Relaxed surfaces of Sc2Te3 (P21/m)

Miller indices refer to the conventional cell with roughly a = 7.1 Å, b = 4.1 Å, c = 10.1 Å, beta = 90.3°. A slab's termination, or an adsorbate's site, needn't be the most stable one. Unless it was free, the lattice is the bulk crystal's, which may come from another functional.

A (100) slab (8 Sc and 12 Te atoms), relaxed in r2SCAN+rVV10:
20
Lattice="4.1193 0 0 0 10.1816 0 0 0 27.9667" pbc="T T F"
Te 1.03 3.342 7.466
Te 3.089 10.027 8.489
Sc 3.089 4.711 8.812
Sc 1.03 1.394 9.674
Te 1.03 6.632 9.748
Sc 3.089 8.565 10.923
Te 3.089 3.164 11.165
Te 1.03 10.082 12.139
Sc 1.03 5.019 12.244
Te 3.089 6.74 13.303
Te 1.03 3.442 14.664
Sc 3.089 5.163 15.723
Te 3.089 0.1 15.828
Te 1.03 7.017 16.802
Sc 1.03 1.616 17.044
Te 3.089 3.55 18.219
Sc 3.089 8.788 18.292
Sc 1.03 5.471 19.155
Te 1.03 0.155 19.478
Te 3.089 6.84 20.5

A (11-2) slab (16 Sc and 24 Te atoms), relaxed in r2SCAN+rVV10:
40
Lattice="8.2644 0 0 3.9894 12.3799 0 0 0 23.9209" pbc="T T F"
Te 8.074 2.222 7.03
Te 3.937 10.347 7.163
Te 4.091 2.084 7.54
Te 3.932 6.108 7.495
Te 8.25 6.171 7.521
Te 8.196 10.331 7.457
Sc 6.113 4.128 7.746
Sc 10.319 8.479 7.687
Sc 10.313 12.304 7.725
Sc 1.917 3.981 7.804
Sc 8.109 10.483 10.276
Sc 8.138 6.201 10.403
Te 6.233 0.007 10.518
Sc 4.11 1.891 10.544
Sc 4.102 6.195 10.461
Te 6.13 8.255 10.521
Te 10.238 8.265 10.546
Te 6.017 12.349 10.501
Te 1.995 4.11 10.611
Te 6.138 4.129 10.561
Te 8.206 10.302 13.31
Sc 2.101 0.141 13.377
Te 8.243 2.026 13.403
Te 4.184 2.063 13.42
Te 8.227 6.147 13.375
Te 4.07 6.157 13.399
Te 4.062 10.284 13.36
Sc 6.099 8.217 13.46
Sc 10.327 8.211 13.518
Sc 2.091 3.929 13.645
Sc 8.283 10.431 16.116
Sc 8.152 2.108 16.196
Sc 8.146 5.934 16.234
Sc 4.088 10.284 16.175
Te 10.215 8.241 16.4
Te 6.269 8.304 16.426
Te 6.109 12.328 16.381
Te 2.004 4.081 16.464
Te 6.264 4.066 16.758
Te 10.391 12.19 16.891

A (101) slab (12 Sc and 18 Te atoms), relaxed in r2SCAN+rVV10:
30
Lattice="4.1193 0 0 0 12.5613 0 0 0 29.4795" pbc="T T F"
Te 3.089 1.068 7.018
Te 3.089 5.049 7.383
Te 3.089 9.634 7.404
Sc 1.03 3.081 7.671
Sc 1.03 11.587 7.738
Sc 3.089 5.212 10.238
Te 1.03 7.355 10.329
Sc 3.089 9.574 10.26
Te 1.03 3.158 10.451
Te 1.03 11.533 10.514
Te 3.089 5.233 13.232
Te 3.089 1.056 13.251
Sc 1.03 7.35 13.3
Te 3.089 9.382 13.267
Sc 1.03 3.004 13.41
Sc 3.089 1.194 16.07
Te 1.03 3.142 16.228
Te 1.03 7.376 16.213
Sc 3.089 9.409 16.18
Te 1.03 11.526 16.248
Te 3.089 1.04 19.029
Te 3.089 5.225 18.965
Sc 1.03 7.185 19.22
Te 3.089 9.404 19.151
Sc 1.03 11.547 19.241
Sc 3.089 5.172 21.742
Sc 3.089 1.116 21.809
Te 1.03 7.124 22.076
Te 1.03 11.71 22.096
Te 1.03 3.129 22.461

A (11-1) slab (16 Sc and 24 Te atoms), relaxed in r2SCAN+rVV10:
40
Lattice="8.2644 0 0 -2.2219 10.7562 0 0 0 28.4301" pbc="T T F"
Te 2.575 9.655 7.315
Te -0.148 3.079 8.117
Sc 6.132 1.007 8.373
Te 4.047 2.89 8.594
Sc 1.897 4.654 9.377
Sc 6.15 4.748 9.376
Te 3.992 6.664 9.66
Te -0.042 6.754 9.706
Sc 2.078 8.959 9.95
Te -0.108 10.692 10.713
Te 6.279 0.041 10.942
Sc 4.101 1.822 11.441
Te 1.982 3.91 12.07
Te 6.139 3.954 12.071
Sc 4.082 5.976 12.519
Sc -0.113 5.986 12.553
Te 1.978 7.955 13.048
Te 6.127 7.941 13.108
Sc -0.125 10.103 13.476
Te 0.015 1.129 14.231
Te 4.143 1.178 14.199
Sc 2.061 2.96 14.954
Te 4.074 5.122 15.322
Te -0.041 5.108 15.382
Sc 2.049 7.077 15.877
Sc 6.119 7.087 15.911
Te 4.062 9.109 16.359
Te -0.046 9.153 16.36
Sc 0.057 0.485 16.989
Te 6.143 2.266 17.488
Te 2.044 2.372 17.717
Sc -0.142 4.104 18.48
Te 1.979 6.309 18.724
Te 6.209 6.399 18.77
Sc 4.051 8.315 19.055
Sc 0.039 8.409 19.053
Te 6.153 10.173 19.836
Sc 6.291 1.3 20.057
Te 2.084 9.984 20.313
Te -0.638 3.408 21.115

A (21-3) slab (20 Sc and 30 Te atoms), relaxed in r2SCAN+rVV10:
50
Lattice="10.9181 0 0 1.4656 12.9239 0 0 0 25.1816" pbc="T T F"
Te 1.432 4.497 7.429
Te 2.028 0.339 7.713
Te 4.356 9.139 8.121
Sc 3.115 6.518 8.217
Te 5.916 1.1 8.349
Te 5.432 5.09 8.342
Sc 3.604 2.702 8.373
Sc 5.778 11.885 8.621
Sc 6.592 7.528 9.178
Te 8.107 10.018 9.196
Te 9.034 6.14 9.598
Te 9.717 2.047 9.857
Sc 11.357 4.341 10.23
Sc 10.384 8.549 10.244
Te 12.042 10.92 10.272
Sc 1.154 0.61 10.38
Te 1.882 6.957 10.721
Sc 3.434 9.334 10.899
Te 2.763 2.853 11.035
Te 5 11.787 11.38
Te 5.801 7.758 11.858
Te 6.599 3.745 12.135
Sc 7.404 10.2 12.072
Te 8.983 12.628 12.243
Sc 8.973 2.33 12.622
Sc 8.24 5.997 12.56
Te 9.695 8.623 12.939
Te 10.614 4.582 13.046
Sc 11.275 11.051 13.11
Te 0.494 0.569 13.324
Te 2.761 9.464 13.801
Te 3.531 5.474 14.146
Sc 4.326 11.917 14.283
Te 4.413 1.37 14.46
Sc 5.141 7.717 14.802
Te 6.636 10.331 14.91
Sc 8.295 12.702 14.937
Sc 5.856 3.986 14.951
Te 7.496 6.28 15.325
Te 8.179 2.187 15.584
Sc 10.621 0.799 16.004
Te 10.572 11.233 15.985
Sc 1.982 9.366 16.561
Te 0.863 3.237 16.84
Sc 2.691 5.625 16.809
Te 11.297 7.227 16.833
Sc 3.179 1.809 16.964
Te 3.404 12.112 17.061
Te 4.267 7.988 17.468
Te 4.863 3.83 17.753

A (21-2) slab (20 Sc and 30 Te atoms), relaxed in r2SCAN+rVV10:
50
Lattice="10.9181 0 0 4.5739 11.4581 0 0 0 26.4478" pbc="T T F"
Te 2.967 5.195 7.341
Te 12.757 9.234 7.798
Te 7.336 1.905 8.146
Sc 5.211 3.795 8.191
Sc 4.155 7.714 8.383
Te 5.735 9.946 8.487
Te 6.718 6.037 8.716
Sc 14.344 11.432 8.788
Te 11.204 2.517 9.066
Sc 8.891 4.086 9.276
Te 10.479 6.453 9.792
Sc 12.749 4.693 9.98
Te 9.6 10.503 10.149
Sc 11.954 8.965 10.509
Te 4.234 3.074 10.688
Sc 6.625 1.226 11.042
Te 3.381 7.069 11.056
Te 13.54 11.134 11.45
Sc 5.856 5.463 11.495
Te 8.121 3.69 11.942
Te 7.387 7.751 12.251
Te 1.927 0.285 12.644
Sc 9.726 6.044 12.573
Sc 8.895 10.246 12.87
Te 12.07 4.317 12.996
Te 11.231 8.382 13.452
Sc 3.489 2.453 13.578
Te 5.883 0.955 13.804
Sc 2.658 6.655 13.875
Te 4.996 4.948 14.197
Te 4.262 9.009 14.506
Te 9.762 1.565 14.998
Sc 6.528 7.236 14.953
Sc 1.185 0.015 15.406
Te 9.003 5.629 15.392
Te 8.15 9.625 15.76
Sc 11.348 3.734 15.939
Te 2.784 2.196 16.299
Sc 10.553 8.006 16.468
Te 12.823 6.246 16.655
Sc 3.493 8.613 17.172
Te 12.098 10.182 17.382
Sc 8.958 1.267 17.66
Te 5.665 6.662 17.732
Te 6.649 2.753 17.961
Sc 8.228 4.985 18.064
Sc 7.172 8.904 18.257
Te 5.048 10.794 18.302
Te 10.544 3.464 18.649
Te 9.417 7.503 19.107

A (120) slab (24 Sc and 36 Te atoms), relaxed in r2SCAN+rVV10:
60
Lattice="10.1816 0 0 0.2739 14.9071 0 0 0 27.7805" pbc="T T F"
Te 10.06 4.135 7.238
Te 3.701 11.001 7.84
Te 3.607 0.365 8.494
Sc 1.573 2.453 8.547
Te 6.708 6.486 8.907
Sc 5.304 8.935 8.905
Te 10.362 12.701 9.257
Sc 5.056 12.875 9.541
Sc 8.789 4.453 9.669
Te 3.405 4.214 9.774
Te 6.968 10.718 10.156
Sc 1.884 10.791 10.157
Sc 4.86 1.851 10.562
Te 10.036 1.978 10.613
Te 3.462 8.323 10.887
Te 6.939 14.554 11.018
Sc 5.188 5.995 11.282
Te 0.125 6.102 11.342
Sc 8.971 12.349 11.621
Te 6.807 3.677 11.926
Te 3.565 12.369 11.898
Sc 1.562 3.741 12.09
Te 0.245 10.011 12.361
Sc 5.292 10.009 12.5
Te 3.299 1.384 12.853
Te 6.877 7.669 13.01
Te 10.437 14.026 13.395
Sc 5.381 14.085 13.445
Sc 8.78 5.489 13.648
Te 3.446 5.42 13.713
Sc 1.675 11.695 14.132
Te 7.009 11.764 14.068
Sc 5.074 3.098 14.336
Te 10.2 3.158 14.385
Te 3.579 9.514 14.771
Te 6.883 0.892 14.927
Sc 5.164 7.175 15.281
Te 10.21 7.173 15.419
Sc 8.893 13.442 15.69
Te 6.89 4.815 15.882
Te 3.649 13.507 15.854
Sc 1.485 4.835 16.159
Te 10.331 11.082 16.438
Sc 5.267 11.189 16.499
Te 3.516 2.63 16.763
Te 6.993 8.86 16.894
Te 0.146 0.299 17.167
Sc 5.321 0.425 17.219
Sc 8.571 6.393 17.624
Te 3.488 6.466 17.624
Te 7.05 12.97 18.006
Sc 1.667 12.73 18.112
Sc 5.399 4.308 18.24
Te 0.093 4.483 18.524
Sc 5.151 8.249 18.875
Te 3.747 10.698 18.874
Sc 8.883 14.73 19.234
Te 6.575 1.912 19.286
Te 6.755 6.182 19.94
Te 0.395 13.049 20.543

A (10-1) slab (12 Sc and 18 Te atoms), relaxed in r2SCAN+rVV10:
30
Lattice="4.1193 0 0 0 12.3373 0 0 0 31.6443" pbc="T T F"
Te 1.03 7.662 7.458
Te 3.089 11.464 8.244
Sc 1.03 5.467 9.046
Sc 3.089 8.791 9.286
Te 1.03 2.631 9.365
Sc 1.03 11.959 10.119
Te 3.089 6.054 10.811
Te 1.03 9.404 11.239
Sc 3.089 3.172 11.373
Te 3.089 0.421 12.282
Te 1.03 3.826 13.387
Sc 1.03 1.058 14.342
Te 3.089 7.325 14.349
Sc 3.089 4.688 15.437
Te 1.03 10.718 15.396
Te 3.089 1.814 16.248
Sc 1.03 7.843 16.208
Te 1.03 5.207 17.295
Sc 3.089 11.473 17.302
Te 3.089 8.706 18.258
Te 1.03 12.111 19.363
Sc 1.03 9.359 20.271
Te 3.089 3.128 20.405
Te 1.03 6.477 20.833
Sc 3.089 0.572 21.525
Te 3.089 9.9 22.279
Sc 1.03 3.74 22.358
Sc 3.089 7.065 22.598
Te 1.03 1.067 23.4
Te 3.089 4.869 24.187

A (011) slab (12 Sc and 18 Te atoms), relaxed in r2SCAN+rVV10:
30
Lattice="7.1647 0 0 -0.1946 10.9816 0 0 0 25.7286" pbc="T T F"
Te 3.239 5.855 7.387
Te 1.909 1.904 7.789
Te 0.538 8.847 8.396
Sc 5.441 7.201 8.466
Sc 3.954 3.405 8.796
Te 6.587 4.884 9.449
Sc 2.51 10.838 9.43
Sc 1.76 6.665 9.773
Te 5.266 1.118 9.879
Te 4.041 8.285 10.641
Te 2.924 4.298 11.328
Sc 5.37 5.836 11.945
Te 1.716 0.406 11.98
Sc 4.19 1.767 12.418
Te 0.553 7.428 12.421
Te 6.417 3.554 13.307
Sc 2.78 9.215 13.31
Te 5.254 10.575 13.749
Sc 1.6 5.146 13.784
Te 4.046 6.683 14.401
Te 2.929 2.696 15.088
Te 1.704 9.864 15.85
Sc 5.21 4.317 15.956
Sc 4.46 0.144 16.298
Te 0.383 6.098 16.28
Sc 3.016 7.577 16.932
Te 6.432 2.134 17.333
Sc 1.529 3.781 17.263
Te 5.061 9.077 17.939
Te 3.731 5.126 18.342

A (102) slab (12 Sc and 18 Te atoms), relaxed in r2SCAN+rVV10:
30
Lattice="4.1193 0 0 0 17.7362 0 0 0 26.5629" pbc="T T F"
Te 3.089 3.228 7.54
Te 1.03 9.984 7.764
Te 3.089 17.094 8.358
Sc 1.03 1.467 8.464
Sc 3.089 8.558 8.84
Te 1.03 6.364 9.481
Sc 1.03 15.344 9.619
Te 3.089 13.397 9.978
Sc 3.089 4.343 10.165
Te 1.03 2.474 11.068
Te 3.089 9.335 11.599
Sc 1.03 7.385 12.247
Te 1.03 16.29 12.228
Sc 3.089 14.366 12.654
Te 3.089 5.398 12.976
Te 1.03 12.338 13.586
Sc 1.03 3.371 13.908
Te 3.089 1.446 14.335
Sc 3.089 10.352 14.316
Te 1.03 8.401 14.963
Te 3.089 15.263 15.495
Sc 1.03 13.393 16.398
Te 1.03 4.339 16.585
Sc 3.089 2.392 16.944
Te 3.089 11.372 17.082
Sc 1.03 9.179 17.723
Sc 3.089 16.27 18.099
Te 1.03 0.642 18.205
Te 3.089 7.753 18.799
Te 1.03 14.508 19.022
